Relaxed structures from a DFT study of a free-standing (001) film of 4 cation layers cut from tetragonal (P42/nmc) Hf0.5Zr0.5O2; indexed on a 3.6 × 3.6 × 5.2 Å cell, Hf and Zr in alternate planes, with 2 H2O taken up on each face per 26 Å² cell

They can include metastable forms, forms that only their symmetry keeps from distorting, and reference structures, such as a clean host or a free molecule. Many lattices were held, and may come from another functional. Learned potentials proposed many of the starting structures, and made any amorphous part.

A film (8 H, 4 Hf, 20 O and 4 Zr atoms), relaxed in r2SCAN+rVV10:
36
Lattice="5.0628 0 0 0 5.0632 0 0 0 26" pbc="T T F"
H 1.276 3.8 6.992
H 3.825 3.687 7.11
H 4.928 0.234 7.713
H 2.375 2.262 7.83
O 0.903 4.106 7.822
O 4.225 0.876 7.98
O 1.659 1.604 8.016
O 3.458 3.408 7.953
Zr 2.566 0.023 9.118
Hf 0.036 2.48 9.114
O 1.441 3.626 10.234
O 3.658 1.442 10.315
O 3.956 3.925 10.41
O 1.145 1.124 10.459
Hf 5.035 0.009 11.664
Zr 2.514 2.552 11.659
O 3.811 1.123 12.84
O 1.243 3.987 12.802
O 3.738 3.661 13.036
O 1.316 1.452 13.075
Zr 2.523 0.029 14.24
Hf 5.023 2.534 14.168
O 1.207 3.669 15.322
O 3.86 1.383 15.357
O 3.737 3.911 15.619
O 1.332 1.128 15.684
Zr 2.519 2.566 16.74
Hf 0.039 4.978 16.771
H 2.692 0.12 17.823
O 3.412 0.828 17.807
O 1.601 4.104 17.76
O 4.183 3.329 18.094
O 0.819 1.595 18.187
H 0.077 2.358 18.34
H 3.763 3.709 18.871
H 1.161 1.231 19.008

A film (8 H, 4 Hf, 20 O and 4 Zr atoms), relaxed in r2SCAN+rVV10:
36
Lattice="5.0628 0 0 0 5.0632 0 0 0 25.8" pbc="T T F"
H 3.74 1.235 7.016
H 1.191 1.39 7.031
H 0.094 4.838 7.748
H 2.628 2.799 7.766
O 4.095 0.943 7.86
O 1.545 1.661 7.881
O 3.347 3.446 7.981
O 0.799 4.184 7.976
Hf 4.973 2.589 9.095
Zr 2.444 5.051 9.094
O 1.046 1.114 10.303
O 3.591 1.463 10.282
O 1.315 3.633 10.361
O 3.862 4.001 10.369
Hf 5.041 0.012 11.641
Zr 2.505 2.545 11.631
O 3.762 1.065 12.871
O 1.217 1.486 12.885
O 3.762 3.597 12.929
O 1.217 4.018 12.915
Zr 2.505 0.013 14.168
Hf 5.041 2.543 14.159
O 1.316 1.101 15.439
O 3.863 1.469 15.431
O 1.046 3.645 15.498
O 3.59 3.994 15.518
Hf 4.974 0.057 16.705
Zr 2.444 2.519 16.706
O 3.347 0.914 17.819
O 0.8 1.652 17.825
O 4.096 3.474 17.941
O 1.545 4.192 17.92
H 2.628 0.267 18.034
H 0.094 2.306 18.052
H 3.741 3.767 18.784
H 1.191 3.921 18.77

A film (8 H, 4 Hf, 20 O and 4 Zr atoms), relaxed in r2SCAN+rVV10:
36
Lattice="5.0628 0 0 0 5.0632 0 0 0 27.8" pbc="T T F"
H 3.385 4.701 7.005
O 3.523 0.059 7.856
H 3.514 1.753 8.228
H 0.415 3.81 8.183
H 1.597 1.093 8.317
O 1.07 3.198 8.548
O 3.633 2.505 8.862
O 1.357 0.715 9.171
Zr 2.729 4.212 9.606
Hf 0.161 2.065 10.178
O 4.028 0.409 10.55
O 1.309 3.595 11.129
O 3.811 3.117 11.391
O 1.026 1.181 11.876
Hf 4.853 4.677 12.351
Zr 2.32 2.472 12.778
O 3.561 0.887 13.23
O 1.233 4.026 13.769
O 3.825 3.563 14.031
O 1.497 1.64 14.57
Zr 2.738 0.055 15.022
Hf 0.205 2.913 15.449
O 4.032 1.345 15.924
O 1.247 4.472 16.409
O 3.749 3.995 16.671
O 1.029 2.117 17.25
Hf 4.896 0.462 17.623
Zr 2.329 3.378 18.194
O 3.701 1.811 18.629
O 1.425 0.021 18.939
O 3.988 4.392 19.252
H 3.46 1.434 19.483
H 1.543 0.774 19.572
H 4.643 3.78 19.617
O 1.534 2.467 19.944
H 1.672 2.888 20.795
